Relaxed structures: Fm-3m Au(111) on R-3m MgCN2(11-20)

10 cells of Au(111) on 3 of MgCN2(11-20), with [10-1] along [2-201]; the film is strained by +4.7% and +3.4% in the plane and −5.2% along its normal. The learned potential PET-MAD placed the film on the substrate, for up to three pairs of terminations. DFT then relaxed up to 6 Å on each side of the interface, with the rest of the substrate held and the rest of the film rigid, and the same atoms of each slab alone.

The interface (Au50C36Mg36N72), relaxed in r2SCAN+rVV10:
194
Lattice="2.9876 5.2188 0 -12.2049 5.2188 0 0 0 43.2" pbc="T T F"
N -1.491 0.653 6.921
N -5.638 4.565 6.924
N -0.574 4.565 6.924
C -9.666 5.218 6.893
C -4.602 5.218 6.893
C 0.462 5.218 6.893
N -8.632 5.872 6.921
N -3.567 5.872 6.921
N -7.715 9.784 6.924
Mg -6.095 2.61 7.178
Mg -1.031 2.61 7.178
Mg -8.171 7.829 7.178
Mg -12.197 5.219 8.449
Mg -7.133 5.219 8.449
Mg -2.069 5.219 8.449
N -4.67 2.094 8.607
N 0.394 2.094 8.607
C -3.567 2.608 8.598
N -2.465 3.123 8.6
N -6.747 7.313 8.607
C -10.708 7.827 8.598
C -5.644 7.827 8.598
N -9.606 8.342 8.6
N -4.542 8.342 8.6
Mg -6.098 2.611 10.239
Mg -1.034 2.611 10.239
N -10.803 4.75 10.188
N -5.739 4.75 10.188
N -0.675 4.75 10.188
C -9.674 5.218 10.19
C -4.61 5.218 10.19
C 0.454 5.218 10.19
N -8.545 5.687 10.189
N -3.481 5.687 10.189
N 1.583 5.687 10.189
Mg -8.175 7.83 10.239
Mg 0 0 11.822
N -4.709 2.156 11.822
N 0.355 2.156 11.822
C -3.57 2.609 11.822
C 1.494 2.609 11.822
N -2.432 3.063 11.822
Mg -7.141 5.219 11.822
Mg -2.077 5.219 11.822
N -6.786 7.375 11.822
C -5.647 7.828 11.822
N -9.572 8.281 11.822
N -4.508 8.281 11.822
Mg -6.103 2.609 13.444
Mg -1.038 2.609 13.444
N -10.812 4.766 13.444
N -5.747 4.766 13.444
N -0.683 4.766 13.444
C -9.673 5.219 13.444
C -4.609 5.219 13.444
C 0.456 5.219 13.444
N -8.534 5.672 13.444
N -3.47 5.672 13.444
N 1.594 5.672 13.444
Mg -8.179 7.828 13.444
Mg 0 0 15.065
N -4.709 2.156 15.065
N 0.355 2.156 15.065
C -3.57 2.609 15.065
C 1.494 2.609 15.065
N -2.432 3.063 15.065
Mg -7.141 5.219 15.065
Mg -2.077 5.219 15.065
N -6.786 7.375 15.065
C -5.647 7.828 15.065
N -9.572 8.281 15.065
N -4.508 8.281 15.065
Mg -6.103 2.609 16.687
Mg -1.038 2.609 16.687
N -10.812 4.766 16.687
N -5.747 4.766 16.687
N -0.683 4.766 16.687
C -9.673 5.219 16.687
C -4.609 5.219 16.687
C 0.456 5.219 16.687
N -8.534 5.672 16.687
N -3.47 5.672 16.687
N 1.594 5.672 16.687
Mg -8.179 7.828 16.687
Mg 0 0 18.308
N -4.709 2.156 18.308
N 0.355 2.156 18.308
C -3.57 2.609 18.308
C 1.494 2.609 18.308
N -2.432 3.063 18.308
Mg -7.141 5.219 18.308
Mg -2.077 5.219 18.308
N -6.786 7.375 18.308
C -5.647 7.828 18.308
N -9.572 8.281 18.308
N -4.508 8.281 18.308
Mg -1.045 2.613 19.941
N -10.815 4.769 19.928
N -5.742 4.753 19.942
C -9.676 5.213 19.927
C -4.609 5.215 19.942
C 0.45 5.225 19.935
N -8.537 5.657 19.926
N -3.477 5.676 19.94
N 1.586 5.676 19.919
Mg -8.184 7.822 19.925
N -0.686 4.774 19.951
Mg -3.116 7.823 19.962
C 1.479 2.605 21.546
N -2.449 3.067 21.536
Mg -7.151 5.207 21.541
Mg 2.97 5.215 21.525
N -6.792 7.36 21.527
N -9.592 8.281 21.516
N -4.714 2.144 21.622
N 0.344 2.149 21.577
C -3.581 2.605 21.576
Mg -2.089 5.214 21.566
C -5.659 7.818 21.558
N -4.525 8.276 21.595
N 1.541 5.655 23.15
Mg -1.079 2.563 23.232
N -10.812 4.748 23.159
N -5.755 4.737 23.188
N -0.705 4.702 23.244
C -9.689 5.227 23.169
C -4.632 5.212 23.191
C 0.418 5.179 23.2
N -8.567 5.707 23.173
N -3.51 5.689 23.193
Mg -8.195 7.839 23.176
Mg -3.146 7.824 23.295
N -2.632 3.067 24.624
N -6.678 7.335 24.623
N -9.697 8.363 24.631
C 1.446 2.554 24.694
Mg -2.158 5.104 24.737
Mg 2.952 5.162 24.677
Mg -7.14 5.323 24.689
C -5.623 7.927 24.745
N 0.37 1.969 24.783
C -3.697 2.504 24.774
N -7.533 3.292 24.855
N -1.805 7.167 24.902
Au -7.17 3.959 27.238
Au -2.409 6.799 27.224
Au -2.373 1.355 27.322
Au 0.526 1.446 27.276
Au -0.967 4.129 27.267
Au 2.068 4.094 27.296
Au -3.926 4.332 27.29
Au -5.755 6.49 27.339
Au -8.652 6.586 27.277
Au -7.225 9.332 27.281
Au -3.944 2.407 29.482
Au -0.959 2.367 29.537
Au -5.604 4.825 29.544
Au -8.584 4.88 29.534
Au -2.455 5.022 29.544
Au -10.128 7.537 29.511
Au -4.073 7.46 29.47
Au -7.122 7.566 29.531
Au 0.541 4.914 29.566
Au -8.641 10.184 29.561
Au -0.934 0.578 31.759
Au -5.517 3.187 31.759
Au -2.478 3.187 31.759
Au 0.56 3.187 31.759
Au -10.1 5.797 31.759
Au -7.062 5.797 31.759
Au -4.023 5.797 31.759
Au -0.985 5.797 31.759
Au -8.606 8.406 31.759
Au -5.568 8.406 31.759
Au -2.456 1.443 34.004
Au 0.582 1.443 34.004
Au -7.039 4.052 34.004
Au -4.001 4.052 34.004
Au -0.962 4.052 34.004
Au 2.076 4.052 34.004
Au -8.584 6.662 34.004
Au -5.546 6.662 34.004
Au -2.507 6.662 34.004
Au -7.09 9.271 34.004
Au -3.976 2.311 36.289
Au -0.938 2.311 36.289
Au -8.559 4.921 36.289
Au -5.521 4.921 36.289
Au -2.483 4.921 36.289
Au 0.556 4.921 36.289
Au -10.104 7.53 36.289
Au -7.066 7.53 36.289
Au -4.027 7.53 36.289
Au -8.61 10.139 36.289

The strained slab of Fm-3m Au(111) alone (Au50), relaxed in r2SCAN+rVV10:
50
Lattice="2.9876 5.2188 0 -12.2049 5.2188 0 0 0 22.4" pbc="T T F"
Au -2.477 1.464 6.711
Au 0.561 1.464 6.711
Au -7.061 4.074 6.711
Au -4.022 4.074 6.711
Au -0.984 4.074 6.711
Au 2.055 4.074 6.711
Au -8.605 6.683 6.711
Au -5.567 6.683 6.711
Au -2.528 6.683 6.711
Au -7.112 9.293 6.711
Au -3.995 2.326 8.964
Au -0.956 2.326 8.964
Au -8.578 4.936 8.964
Au -5.539 4.936 8.964
Au -2.501 4.936 8.964
Au 0.538 4.936 8.964
Au -10.122 7.545 8.964
Au -7.084 7.545 8.964
Au -4.045 7.545 8.964
Au -8.629 10.155 8.964
Au -0.932 0.577 11.198
Au -5.516 3.187 11.198
Au -2.477 3.187 11.198
Au 0.561 3.187 11.198
Au -10.099 5.796 11.198
Au -7.06 5.796 11.198
Au -4.022 5.796 11.198
Au -0.983 5.796 11.198
Au -8.605 8.405 11.198
Au -5.566 8.405 11.198
Au -2.455 1.442 13.443
Au 0.584 1.442 13.443
Au -7.038 4.052 13.443
Au -3.999 4.052 13.443
Au -0.961 4.052 13.443
Au 2.078 4.052 13.443
Au -8.583 6.661 13.443
Au -5.544 6.661 13.443
Au -2.506 6.661 13.443
Au -7.089 9.271 13.443
Au -3.975 2.311 15.728
Au -0.936 2.311 15.728
Au -8.558 4.92 15.728
Au -5.52 4.92 15.728
Au -2.481 4.92 15.728
Au 0.557 4.92 15.728
Au -10.103 7.529 15.728
Au -7.064 7.529 15.728
Au -4.026 7.529 15.728
Au -8.609 10.139 15.728
